Relaxed structures from a DFT study of W on Hf's site in HfZrO4 (P-1)

They can include metastable forms and reference structures, such as a clean host or a free molecule. Learned potentials proposed many of the starting structures, and made any amorphous part.

A periodic cell (Hf23O96WZr24, charge -1, atomic moments summing to 1 μB), relaxed in r2SCAN:
144
Lattice="4.2063 -10.4216 -5.2528 -4.2767 -10.3946 5.2606 -6.9153 -0.0147 -10.4522" pbc="T T T"
Zr -3.55 -10.62 -14.194
O -2.508 -9.067 -12.99
O -4.311 -11.294 -12.261
O -4.312 -6.116 -12.269
Zr -0.898 -10.191 -12.007
Hf -3.154 -12.807 -11.556
Hf -3.126 -7.611 -11.565
O -4.878 -13.885 -11.265
O -4.853 -8.685 -11.265
O -6.72 -16.901 -10.561
O -6.719 -11.7 -10.566
O -1.585 -11.707 -10.582
O -6.699 -6.501 -10.566
O -6.675 -1.317 -10.568
O -2.047 -9.144 -10.362
O -3.907 -12.159 -9.653
O -3.889 -6.959 -9.655
O -3.954 -17.404 -9.622
W -5.715 -18.509 -9.414
Hf -5.631 -13.235 -9.363
Hf -5.61 -8.031 -9.365
Hf -0.475 -8.037 -9.383
Hf -5.59 -2.83 -9.365
Zr -7.837 -15.885 -8.926
Zr -2.762 -15.88 -8.945
Zr -7.85 -10.635 -8.916
Zr -2.711 -10.644 -8.948
Zr -7.827 -5.441 -8.925
Zr -2.696 -5.445 -8.942
O -4.47 -14.745 -8.658
O 0.684 -9.56 -8.685
O -4.447 -9.547 -8.659
O -4.43 -4.353 -8.658
O -1.132 -11.78 -7.97
O -1.113 -6.576 -7.965
O -6.261 -16.989 -7.931
O -6.265 -11.771 -7.949
O -6.246 -6.571 -7.946
O -6.203 -1.368 -7.95
O -6.767 -14.264 -7.712
O -1.634 -14.267 -7.732
O -6.758 -9.057 -7.703
O -1.621 -9.063 -7.736
O -6.734 -3.856 -7.714
O -3.441 -16.487 -7.008
O -8.565 -11.285 -6.991
O -3.433 -11.291 -7.023
O 1.697 -11.295 -7.043
O -8.557 -6.096 -7.004
O -3.421 -6.093 -7.019
Zr -0.033 -10.195 -6.76
Zr -5.191 -15.41 -6.742
Zr -5.167 -10.196 -6.736
Zr -5.154 -4.992 -6.737
Hf -2.279 -18.01 -6.317
Hf -7.399 -12.803 -6.296
Hf -2.268 -12.809 -6.318
Hf -7.393 -7.602 -6.271
Hf -2.251 -7.604 -6.315
O 1.127 -8.652 -6.078
O -3.99 -19.077 -6.007
O -9.116 -13.883 -6.007
O -3.99 -13.878 -6.032
O -9.145 -8.657 -5.971
O -3.971 -8.678 -6.028
O -3.951 -3.477 -6.031
O -0.691 -6.486 -5.351
O -5.843 -16.899 -5.314
O -0.712 -16.899 -5.349
O -5.826 -11.695 -5.335
O -0.694 -11.696 -5.348
O -5.826 -6.499 -5.33
O -6.311 -14.345 -5.094
O -1.172 -14.337 -5.118
O -6.291 -9.136 -5.103
O -1.167 -9.14 -5.116
O -6.275 -3.938 -5.102
O -1.135 -3.936 -5.112
O 2.107 -6.931 -4.462
O -3.03 -17.358 -4.408
O -8.14 -12.174 -4.392
O -3.019 -12.153 -4.417
O 2.129 -12.154 -4.436
O -3.005 -6.951 -4.415
O -2.981 -1.756 -4.413
Hf 0.413 -13.226 -4.15
Hf 0.416 -8.029 -4.158
Hf -4.746 -13.224 -4.131
Hf -4.724 -8.029 -4.125
Hf -4.711 -2.825 -4.132
Zr -1.842 -15.831 -3.709
Zr -6.973 -10.621 -3.674
Zr -1.819 -10.639 -3.706
Zr -1.806 -5.435 -3.706
O -3.575 -14.733 -3.426
O 1.569 -14.745 -3.44
O -8.642 -9.535 -3.371
O -3.548 -9.54 -3.423
O 1.587 -9.526 -3.445
O -3.535 -4.334 -3.425
O -0.255 -16.966 -2.739
O -5.358 -11.776 -2.7
O -0.231 -11.769 -2.734
O -5.346 -6.565 -2.714
O -0.223 -6.568 -2.735
O -0.77 -19.46 -2.522
O -5.881 -14.257 -2.473
O -0.74 -14.254 -2.496
O -5.833 -9.05 -2.469
O -0.724 -9.058 -2.497
O -0.704 -3.855 -2.498
O -2.571 -16.465 -1.799
O -2.536 -11.286 -1.786
O -2.526 -6.082 -1.786
O -7.661 -11.283 -1.744
Zr -4.292 -15.384 -1.501
Zr 0.841 -15.393 -1.515
Zr -4.271 -10.192 -1.501
Zr 0.876 -10.186 -1.532
Zr -4.261 -4.981 -1.507
Zr 0.884 -4.987 -1.531
Hf -1.39 -17.992 -1.088
Hf -6.501 -12.798 -1.051
Hf -1.369 -12.797 -1.078
Hf -1.355 -7.597 -1.082
Hf -1.34 -2.388 -1.079
O -3.095 -13.863 -0.79
O -3.072 -8.673 -0.789
O -3.058 -3.464 -0.797
O -4.933 -11.685 -0.084
O -0.459 -19.516 0.045
O -0.28 -14.334 0.122
O -5.396 -9.13 0.133
O -0.261 -9.127 0.122
O -0.247 -3.931 0.117
O -2.124 -12.141 0.825
O -2.106 -6.941 0.816
Hf -3.838 -13.225 1.118
Hf -3.831 -8.016 1.107
Zr -6.061 -10.626 1.55
O -2.668 -14.732 1.819
O -2.652 -9.511 1.836
O -4.478 -11.758 2.531
Zr -3.403 -10.173 3.763

A periodic cell (Hf23O96WZr24, charge +1, atomic moments summing to 0.9 μB), relaxed in r2SCAN:
144
Lattice="4.2063 -10.4216 -5.2528 -4.2767 -10.3946 5.2606 -6.9153 -0.0147 -10.4522" pbc="T T T"
Zr -3.619 -10.668 -14.176
O -2.476 -9.045 -13.02
O -4.316 -11.293 -12.261
O -4.265 -6.098 -12.276
Zr -0.938 -10.214 -11.975
Hf -3.161 -12.821 -11.55
Hf -3.139 -7.616 -11.556
O -4.878 -13.892 -11.267
O -4.852 -8.688 -11.269
O -6.703 -16.946 -10.553
O -6.722 -11.707 -10.566
O -1.591 -11.702 -10.585
O -6.695 -6.496 -10.573
O -6.7 -1.28 -10.572
O -2.062 -9.153 -10.37
O -3.915 -12.165 -9.654
O -3.893 -6.959 -9.664
O -4.05 -17.356 -9.631
W -5.636 -18.476 -9.375
Hf -5.635 -13.24 -9.368
Hf -5.613 -8.03 -9.368
Hf -0.485 -8.036 -9.391
Hf -5.597 -2.827 -9.368
Zr -7.847 -15.868 -8.936
Zr -2.744 -15.838 -8.924
Zr -7.846 -10.643 -8.927
Zr -2.723 -10.649 -8.941
Zr -7.827 -5.436 -8.932
Zr -2.703 -5.437 -8.949
O -4.454 -14.736 -8.65
O -4.456 -9.549 -8.657
O 0.682 -9.549 -8.683
O -4.431 -4.335 -8.66
O -6.197 -17.021 -8.002
O -1.137 -11.783 -7.968
O -1.122 -6.574 -7.977
O -6.226 -1.357 -7.953
O -6.27 -11.78 -7.947
O -6.246 -6.573 -7.946
O -6.765 -14.279 -7.713
O -1.645 -14.279 -7.738
O -6.767 -9.051 -7.706
O -1.623 -9.066 -7.74
O -6.735 -3.854 -7.717
O -3.447 -16.493 -7.019
O -8.565 -11.275 -6.994
O -3.442 -11.293 -7.021
O 1.697 -11.304 -7.048
O -8.55 -6.099 -7.004
O -3.43 -6.088 -7.026
Zr -0.035 -10.202 -6.762
Zr -5.176 -15.395 -6.735
Zr -5.17 -10.192 -6.738
Zr -5.155 -4.988 -6.74
Hf -2.287 -18.016 -6.311
Hf -7.399 -12.806 -6.298
Hf -2.268 -12.808 -6.316
Hf -7.381 -7.599 -6.308
Hf -2.258 -7.604 -6.323
O -4.011 -19.093 -6.034
O -9.119 -13.871 -6.008
O -3.988 -13.883 -6.024
O -3.99 -8.669 -6.029
O 1.177 -8.696 -6.046
O -3.963 -3.465 -6.038
O -9.139 -8.647 -5.942
O -0.685 -6.498 -5.354
O -5.856 -16.895 -5.342
O -0.715 -16.904 -5.345
O -5.833 -11.686 -5.321
O -0.699 -11.698 -5.349
O -5.881 -6.496 -5.315
O -6.312 -14.331 -5.096
O -1.178 -14.344 -5.119
O -6.321 -9.129 -5.092
O -1.16 -9.136 -5.123
O -6.277 -3.931 -5.096
O -1.146 -3.931 -5.124
O 2.132 -6.952 -4.454
O -3.042 -17.36 -4.418
O -3.02 -12.155 -4.417
O 2.114 -12.164 -4.435
O -8.165 -12.12 -4.401
O -3.014 -6.947 -4.423
O -2.993 -1.737 -4.432
Hf 0.41 -8.029 -4.155
Hf -4.735 -13.231 -4.125
Hf 0.389 -13.234 -4.147
Hf -4.726 -8.025 -4.125
Hf -4.705 -2.821 -4.131
Zr -1.844 -15.84 -3.71
Zr -6.936 -10.64 -3.702
Zr -1.826 -10.636 -3.71
Zr -1.806 -5.433 -3.714
O -3.576 -14.745 -3.422
O 1.565 -14.747 -3.44
O -8.747 -9.478 -3.438
O -3.562 -9.538 -3.422
O 1.588 -9.537 -3.443
O -3.538 -4.332 -3.426
O -0.26 -16.973 -2.726
O -5.383 -11.759 -2.72
O -0.238 -11.768 -2.733
O -5.36 -6.565 -2.714
O -0.214 -6.566 -2.739
O -0.758 -19.473 -2.474
O -5.88 -14.252 -2.475
O -0.742 -14.263 -2.499
O -5.875 -9.058 -2.48
O -0.724 -9.057 -2.501
O -0.698 -3.856 -2.504
O -2.561 -16.492 -1.787
O -7.693 -11.26 -1.794
O -2.545 -11.285 -1.787
O -2.525 -6.083 -1.793
Zr -4.297 -15.391 -1.5
Zr 0.847 -15.399 -1.525
Zr -4.272 -10.184 -1.497
Zr 0.854 -10.189 -1.523
Zr -4.256 -4.987 -1.505
Zr 0.89 -4.987 -1.535
Hf -1.398 -17.994 -1.081
Hf -6.518 -12.789 -1.064
Hf -1.378 -12.802 -1.085
Hf -1.356 -7.593 -1.085
Hf -1.346 -2.399 -1.089
O -3.098 -13.874 -0.794
O -3.076 -8.67 -0.786
O -3.063 -3.467 -0.796
O -4.944 -11.685 -0.095
O -0.282 -14.355 0.112
O -5.397 -9.121 0.145
O -0.262 -9.132 0.117
O -0.244 -3.923 0.112
O -0.239 -19.506 0.161
O -2.125 -12.143 0.821
O -2.104 -6.94 0.816
Hf -3.842 -13.225 1.105
Hf -3.826 -8.009 1.112
Zr -6.071 -10.622 1.547
O -2.663 -14.74 1.807
O -2.649 -9.511 1.839
O -4.476 -11.755 2.523
Zr -3.388 -10.201 3.724

A periodic cell (Hf11O48WZr12, charge -2), relaxed in r2SCAN:
72
Lattice="-6.0065 5.1987 -5.2178 -6.0416 -5.2094 -5.2139 -3.3502 0.0228 10.493" pbc="T T T"
O -8.537 -0.84 -7.017
Zr -10.259 0.249 -6.742
Hf -7.393 -2.399 -6.319
Hf -7.348 2.831 -6.294
O -9.061 1.74 -5.99
O -10.961 -1.24 -5.305
O -6.731 -3.955 -5.133
O -6.268 1.235 -5.097
O -11.4 1.306 -5.079
O -8.177 -1.688 -4.437
O -8.101 3.475 -4.398
Hf -9.863 -2.797 -4.129
Hf -9.794 2.389 -4.108
Zr -6.905 -0.277 -3.682
Zr -12.099 -0.186 -3.624
O -8.63 0.896 -3.375
O -10.494 -1.336 -2.701
O -5.403 -1.337 -2.685
O -5.292 3.853 -2.7
O -5.829 -3.843 -2.52
O -10.93 1.378 -2.452
O -5.856 1.382 -2.48
O -7.7 -0.916 -1.781
O -2.537 -0.866 -1.773
O -7.631 4.339 -1.767
O -12.811 -0.882 -1.741
Zr -9.365 0.236 -1.474
Zr -4.278 0.212 -1.524
Hf -6.452 -2.375 -1.079
Hf -6.457 2.849 -1.06
O -3.165 1.817 -0.855
O -8.171 -3.476 -0.751
O -8.157 1.744 -0.751
O -10.059 -1.267 -0.086
O -4.906 -1.266 -0.081
O -5.405 1.284 0.147
O -10.436 1.3 0.18
O -7.251 -1.687 0.807
O -7.224 3.508 0.846
O -12.356 -1.763 0.876
Hf -8.97 -2.808 1.132
Hf -8.92 2.408 1.167
Zr -0.858 -0.178 1.526
Zr -11.192 -0.182 1.564
Zr -6.036 -0.223 1.554
O -12.864 0.879 1.842
O -2.671 0.919 1.837
O -7.762 -4.222 1.915
O -7.743 0.905 1.868
O -9.565 -1.342 2.545
O -4.431 -1.331 2.525
O -9.601 3.854 2.561
O -10.131 -3.818 2.745
O -10.047 1.365 2.803
O -4.969 1.378 2.766
O -6.763 -0.91 3.461
Zr -3.348 0.266 3.727
Zr -8.49 0.215 3.769
Zr -8.547 -4.842 3.918
Hf -5.514 -2.35 4.211
Hf -5.599 2.847 4.173
O -7.054 -3.591 4.51
O -7.296 1.736 4.473
O -9.125 -1.311 5.165
O -3.981 -1.256 5.158
O -9.128 3.894 5.182
O -4.478 1.28 5.365
W -8.162 -3.025 6.076
O -6.352 -1.769 6.077
Hf -8.055 2.405 6.366
Zr -5.185 -0.248 6.787
O -6.912 0.863 7.054

A periodic cell (Hf11O48WZr12, charge -2), relaxed in r2SCAN:
72
Lattice="-6.0065 5.1987 -5.2178 -6.0416 -5.2094 -5.2139 -3.3502 0.0228 10.493" pbc="T T T"
O -8.525 -0.843 -7.017
Zr -10.256 0.241 -6.752
Hf -7.387 -2.413 -6.324
Hf -7.338 2.815 -6.296
O -9.054 1.73 -5.997
O -10.95 -1.248 -5.305
O -6.725 -3.973 -5.13
O -6.254 1.2 -5.099
O -11.392 1.295 -5.086
O -8.155 -1.705 -4.43
O -8.088 3.456 -4.396
Hf -9.848 -2.806 -4.132
Hf -9.786 2.375 -4.11
Zr -6.898 -0.285 -3.67
Zr -12.085 -0.197 -3.627
O -8.616 0.884 -3.376
O -10.48 -1.348 -2.701
O -5.279 3.85 -2.702
O -5.407 -1.302 -2.636
O -5.821 -3.838 -2.527
O -10.913 1.372 -2.462
O -5.849 1.387 -2.482
O -7.707 -0.927 -1.773
O -2.527 -0.878 -1.77
O -7.614 4.336 -1.763
O -12.793 -0.893 -1.739
Zr -9.359 0.225 -1.476
Zr -4.272 0.2 -1.521
Hf -6.438 -2.379 -1.076
Hf -6.445 2.839 -1.058
O -3.154 1.814 -0.856
O -8.166 -3.475 -0.756
O -8.151 1.738 -0.752
O -10.054 -1.275 -0.08
O -4.887 -1.279 -0.063
O -5.395 1.273 0.146
O -10.429 1.288 0.18
O -7.237 -1.7 0.815
O -12.344 -1.785 0.881
O -7.206 3.487 0.854
Hf -8.958 -2.824 1.127
Hf -8.906 2.396 1.168
Zr -0.851 -0.193 1.525
Zr -11.175 -0.203 1.563
Zr -6.021 -0.231 1.556
O -12.868 0.849 1.815
O -2.665 0.902 1.831
O -7.759 -4.247 1.896
O -7.737 0.886 1.87
O -9.556 -1.355 2.544
O -4.411 -1.338 2.531
O -9.596 3.836 2.563
O -10.127 -3.834 2.738
O -10.039 1.346 2.802
O -4.959 1.369 2.763
O -6.744 -0.913 3.465
Zr -3.333 0.261 3.727
Zr -8.477 0.196 3.772
Zr -8.534 -4.859 3.911
Hf -5.477 -2.343 4.202
Hf -5.589 2.834 4.173
O -7.02 -3.589 4.456
O -7.29 1.724 4.469
O -9.096 -1.368 5.172
O -3.948 -1.262 5.162
O -9.121 3.871 5.183
O -4.471 1.267 5.36
W -8.137 -3.092 5.989
O -6.321 -1.795 6.062
Hf -8.046 2.391 6.367
Zr -5.176 -0.263 6.786
O -6.906 0.844 7.051

A periodic cell (Hf11O48WZr12, charge +2), relaxed in HSE06:
72
Lattice="-6.0065 5.1987 -5.2178 -6.0416 -5.2094 -5.2139 -3.3502 0.0228 10.493" pbc="T T T"
O -8.563 -0.861 -7.072
Zr -10.281 0.191 -6.689
Hf -7.376 -2.357 -6.316
Hf -7.354 2.793 -6.308
O -9.077 1.701 -6.025
O -10.922 -1.276 -5.31
O -11.396 1.254 -5.088
O -6.242 1.25 -5.112
O -6.165 -3.864 -4.994
O -8.116 -1.7 -4.45
O -8.102 3.468 -4.418
Hf -9.824 -2.815 -4.095
Hf -9.816 2.382 -4.126
Zr -12.056 -0.226 -3.66
Zr -6.92 -0.221 -3.716
O -8.627 0.871 -3.404
O -5.266 -1.481 -2.858
O -10.474 -1.344 -2.689
O -5.328 3.858 -2.712
O -5.769 -3.83 -2.528
O -5.788 1.313 -2.479
O -10.938 1.352 -2.459
O -7.589 -0.877 -1.816
O -2.52 -0.895 -1.822
O -7.641 4.317 -1.787
O -12.779 -0.855 -1.748
Zr -14.495 0.196 -1.467
Zr -9.345 0.219 -1.503
Zr -4.199 0.24 -1.495
Hf -6.456 2.8 -1.06
Hf -6.486 -2.403 -1.049
O -8.186 1.727 -0.764
O -3.01 1.707 -0.775
O -8.184 -3.494 -0.747
O -10.012 -1.256 -0.07
O -4.908 -1.269 -0.142
O -5.342 1.284 0.147
O -10.52 1.281 0.15
O -12.36 -1.67 0.847
O -7.209 -1.72 0.825
O -7.214 3.494 0.824
Hf -8.922 -2.814 1.141
Hf -8.925 2.391 1.129
Zr -11.107 -0.22 1.54
Zr -6.023 -0.208 1.543
Zr -0.923 -0.244 1.552
O -2.59 0.903 1.85
O -12.943 1.021 1.788
O -7.739 -4.29 1.899
O -7.739 0.889 1.856
O -9.594 -1.335 2.537
O -4.452 -1.343 2.51
O -9.558 3.875 2.542
O -10.079 -3.869 2.817
O -10.061 1.352 2.762
O -4.909 1.351 2.77
O -6.753 -0.875 3.46
Zr -8.447 0.236 3.748
Zr -3.355 0.226 3.736
Hf -5.578 -2.392 4.141
Hf -5.554 2.83 4.178
O -7.279 1.753 4.472
O -7.368 -3.404 4.559
O -9.086 -1.316 5.168
O -4.115 -1.265 5.165
O -9.151 3.97 5.163
O -4.459 1.294 5.399
O -6.498 -1.772 6.112
W -8.036 -2.83 6.375
Hf -8.025 2.411 6.358
Zr -5.134 -0.177 6.817
O -6.836 0.902 7.082

A periodic cell (Hf11O48WZr12, charge +1, net moment 1 μB), relaxed in HSE06:
72
Lattice="-6.0065 5.1987 -5.2178 -6.0416 -5.2094 -5.2139 -3.3502 0.0228 10.493" pbc="T T T"
O -8.552 -0.875 -7.052
Zr -10.265 0.201 -6.704
Hf -7.365 -2.386 -6.306
Hf -7.343 2.792 -6.302
O -9.064 1.704 -6.011
O -10.92 -1.282 -5.315
O -6.199 -3.9 -5.05
O -6.236 1.24 -5.103
O -11.383 1.253 -5.087
O -8.111 -1.716 -4.433
O -8.089 3.465 -4.408
Hf -9.824 -2.824 -4.106
Hf -9.802 2.374 -4.112
Zr -12.049 -0.23 -3.664
Zr -6.893 -0.249 -3.702
O -8.617 0.865 -3.392
O -5.253 -1.407 -2.789
O -10.471 -1.348 -2.694
O -5.324 3.856 -2.715
O -5.778 -3.83 -2.533
O -10.937 1.346 -2.451
O -5.793 1.322 -2.477
O -12.779 -0.866 -1.757
O -7.607 -0.892 -1.808
O -2.506 -0.891 -1.811
O -7.629 4.322 -1.788
Zr -14.502 0.199 -1.467
Zr -9.343 0.217 -1.499
Zr -4.215 0.214 -1.504
Hf -6.458 -2.398 -1.063
Hf -6.45 2.803 -1.064
O -8.172 -3.492 -0.756
O -8.177 1.722 -0.763
O -3.017 1.705 -0.777
O -10.018 -1.261 -0.072
O -4.897 -1.277 -0.113
O -5.348 1.27 0.143
O -10.505 1.277 0.159
O -12.358 -1.685 0.845
O -7.209 -1.72 0.821
O -7.206 3.489 0.827
Hf -8.924 -2.816 1.132
Hf -8.917 2.386 1.13
Zr -11.134 -0.218 1.549
Zr -6.017 -0.221 1.545
Zr -0.902 -0.234 1.538
O -2.592 0.89 1.843
O -12.93 0.96 1.832
O -7.734 -4.295 1.891
O -7.733 0.884 1.858
O -9.59 -1.336 2.537
O -4.445 -1.347 2.521
O -9.557 3.868 2.539
O -10.068 -3.866 2.799
O -10.053 1.347 2.771
O -4.907 1.345 2.767
O -6.758 -0.888 3.451
Zr -3.341 0.225 3.737
Zr -8.455 0.226 3.753
Hf -5.572 -2.384 4.168
Hf -5.552 2.825 4.175
O -7.274 1.738 4.473
O -7.34 -3.438 4.552
O -9.1 -1.308 5.171
O -4.072 -1.268 5.156
O -9.136 3.955 5.159
O -4.456 1.284 5.388
O -6.453 -1.716 6.095
W -8.027 -2.846 6.347
Hf -8.027 2.402 6.363
Zr -5.146 -0.201 6.799
O -6.826 0.92 7.097

A periodic cell (Hf11O48WZr12, net moment 2 μB), relaxed in HSE06:
72
Lattice="-6.0065 5.1987 -5.2178 -6.0416 -5.2094 -5.2139 -3.3502 0.0228 10.493" pbc="T T T"
O -8.548 -0.877 -7.025
Zr -10.248 0.233 -6.745
Hf -7.361 -2.396 -6.305
Hf -7.341 2.805 -6.303
O -9.06 1.724 -5.997
O -10.926 -1.268 -5.323
O -6.279 -3.925 -5.1
O -6.247 1.249 -5.096
O -11.384 1.271 -5.092
O -8.114 -1.723 -4.42
O -8.086 3.472 -4.404
Hf -9.832 -2.815 -4.114
Hf -9.804 2.382 -4.104
Zr -12.048 -0.218 -3.669
Zr -6.9 -0.25 -3.687
O -8.623 0.874 -3.385
O -5.308 -1.361 -2.721
O -10.477 -1.342 -2.702
O -5.327 3.863 -2.725
O -5.811 -3.824 -2.541
O -10.946 1.349 -2.451
O -5.806 1.341 -2.477
O -12.787 -0.873 -1.765
O -7.646 -0.887 -1.794
O -2.508 -0.875 -1.797
O -7.631 4.335 -1.789
Zr -14.507 0.221 -1.466
Zr -9.361 0.225 -1.49
Zr -4.234 0.213 -1.511
Hf -6.46 -2.384 -1.071
Hf -6.447 2.822 -1.073
O -8.181 -3.482 -0.762
O -8.174 1.731 -0.765
O -3.045 1.73 -0.795
O -10.033 -1.262 -0.082
O -4.897 -1.269 -0.094
O -5.36 1.273 0.141
O -10.491 1.279 0.161
O -7.22 -1.712 0.819
O -7.207 3.496 0.823
O -12.348 -1.725 0.85
Hf -8.943 -2.805 1.129
Hf -8.919 2.39 1.132
Zr -0.887 -0.213 1.522
Zr -11.179 -0.197 1.568
Zr -6.02 -0.221 1.552
O -2.608 0.887 1.826
O -7.741 -4.289 1.877
O -12.879 0.907 1.859
O -7.731 0.89 1.854
O -9.588 -1.336 2.544
O -4.448 -1.343 2.525
O -9.561 3.87 2.536
O -10.073 -3.853 2.778
O -10.043 1.358 2.78
O -4.918 1.352 2.761
O -6.767 -0.888 3.452
Zr -3.344 0.232 3.726
Zr -8.474 0.227 3.75
Hf -5.581 -2.384 4.186
Hf -5.561 2.827 4.169
O -7.318 -3.475 4.542
O -7.284 1.736 4.469
O -4.041 -1.264 5.144
O -9.114 -1.279 5.175
O -9.124 3.95 5.156
O -4.463 1.278 5.376
O -6.379 -1.727 6.092
W -8.068 -2.802 6.329
Hf -8.032 2.402 6.365
Zr -5.151 -0.215 6.79
O -6.849 0.898 7.083

A periodic cell (Hf11O48WZr12, charge -1, net moment 1 μB), relaxed in HSE06:
72
Lattice="-6.0065 5.1987 -5.2178 -6.0416 -5.2094 -5.2139 -3.3502 0.0228 10.493" pbc="T T T"
O -8.534 -0.865 -7.013
Zr -10.225 0.244 -6.742
Hf -7.346 -2.395 -6.312
Hf -7.327 2.818 -6.297
O -9.045 1.74 -5.983
O -10.928 -1.259 -5.321
O -6.418 -3.925 -5.18
O -11.362 1.282 -5.072
O -6.238 1.251 -5.09
O -8.125 -1.713 -4.429
O -8.058 3.486 -4.396
Hf -9.825 -2.816 -4.127
Hf -9.771 2.391 -4.092
Zr -6.876 -0.277 -3.691
Zr -12.043 -0.21 -3.662
O -8.607 0.873 -3.38
O -5.311 -1.355 -2.697
O -10.473 -1.341 -2.706
O -5.295 3.864 -2.722
O -5.82 -3.842 -2.495
O -5.806 1.348 -2.477
O -10.934 1.353 -2.44
O -12.777 -0.862 -1.754
O -7.652 -0.902 -1.796
O -2.495 -0.863 -1.792
O -7.616 4.332 -1.796
Zr -9.35 0.225 -1.492
Zr -4.237 0.208 -1.518
Zr -14.514 0.239 -1.445
Hf -6.444 -2.382 -1.068
Hf -6.437 2.831 -1.076
O -8.166 -3.488 -0.757
O -8.16 1.728 -0.762
O -3.075 1.758 -0.825
O -10.023 -1.268 -0.091
O -4.883 -1.265 -0.081
O -5.363 1.269 0.141
O -10.477 1.275 0.161
O -7.215 -1.709 0.821
O -7.199 3.498 0.828
O -12.325 -1.746 0.857
Hf -8.945 -2.811 1.124
Hf -8.912 2.39 1.137
Zr -0.821 -0.17 1.513
Zr -11.184 -0.188 1.584
Zr -6.014 -0.222 1.555
O -2.593 0.902 1.822
O -7.734 -4.288 1.876
O -12.834 0.893 1.884
O -7.721 0.891 1.853
O -9.571 -1.336 2.539
O -4.438 -1.339 2.53
O -9.548 3.871 2.54
O -10.073 -3.847 2.743
O -10.022 1.363 2.791
O -4.91 1.354 2.755
O -6.754 -0.88 3.455
Zr -3.324 0.234 3.712
Zr -8.473 0.224 3.76
Hf -5.579 -2.379 4.206
Hf -5.556 2.828 4.166
O -7.338 -3.449 4.505
O -7.277 1.741 4.464
O -4.009 -1.268 5.136
O -9.12 -1.256 5.16
O -9.102 3.935 5.155
O -4.457 1.268 5.358
O -6.34 -1.755 6.1
W -8.107 -2.86 6.302
Hf -8.022 2.402 6.368
Zr -5.156 -0.242 6.775
O -6.859 0.877 7.066

A periodic cell (Hf11O48WZr12, charge -2), relaxed in HSE06:
72
Lattice="-6.0065 5.1987 -5.2178 -6.0416 -5.2094 -5.2139 -3.3502 0.0228 10.493" pbc="T T T"
O -8.562 -0.856 -7.034
Zr -10.24 0.278 -6.749
Hf -7.375 -2.38 -6.321
Hf -7.338 2.831 -6.279
O -9.047 1.751 -5.974
O -10.967 -1.242 -5.328
O -6.484 -3.918 -5.214
O -6.242 1.255 -5.095
O -11.362 1.3 -5.048
O -8.189 -1.685 -4.48
O -8.057 3.489 -4.387
W -4.878 -2.854 -4.156
Hf -9.836 -2.803 -4.147
Hf -9.755 2.384 -4.072
Zr -6.824 -0.363 -3.679
Zr -12.062 -0.204 -3.667
O -8.612 0.853 -3.373
O -10.499 -1.345 -2.715
O -5.313 3.865 -2.72
O -5.229 -1.315 -2.607
O -5.822 1.359 -2.475
O -5.912 -3.892 -2.427
O -10.947 1.345 -2.427
O -12.797 -0.866 -1.764
O -7.664 -0.947 -1.807
O -2.491 -0.841 -1.775
O -7.656 4.318 -1.798
Zr -9.349 0.219 -1.506
Zr -4.261 0.214 -1.5
Zr -14.533 0.251 -1.453
Hf -6.456 2.843 -1.085
Hf -6.447 -2.386 -1.044
O -8.174 1.718 -0.759
O -3.104 1.783 -0.842
O -8.184 -3.496 -0.745
O -10.041 -1.27 -0.106
O -4.893 -1.255 -0.037
O -5.389 1.277 0.144
O -10.496 1.279 0.164
O -7.24 -1.7 0.825
O -7.228 3.509 0.824
O -12.346 -1.745 0.851
Hf -8.973 -2.806 1.117
Hf -8.93 2.391 1.13
Zr -0.821 -0.129 1.515
Zr -11.227 -0.176 1.578
Zr -6.026 -0.222 1.565
O -2.625 0.915 1.825
O -7.747 -4.275 1.875
O -12.882 0.888 1.881
O -7.738 0.902 1.852
O -9.595 -1.325 2.526
O -4.457 -1.346 2.548
O -9.572 3.868 2.534
O -10.088 -3.834 2.727
O -10.052 1.373 2.786
O -4.936 1.351 2.758
O -6.778 -0.881 3.453
Zr -3.344 0.23 3.714
Zr -8.5 0.239 3.754
Hf -5.633 -2.39 4.229
Hf -5.577 2.831 4.164
O -7.381 -3.461 4.516
O -7.291 1.742 4.46
O -4.048 -1.271 5.148
O -9.125 -1.235 5.128
O -9.1 3.947 5.152
O -4.482 1.267 5.354
O -6.394 -1.741 6.102
Hf -8.048 2.402 6.369
Zr -5.189 -0.242 6.781
O -6.879 0.884 7.067
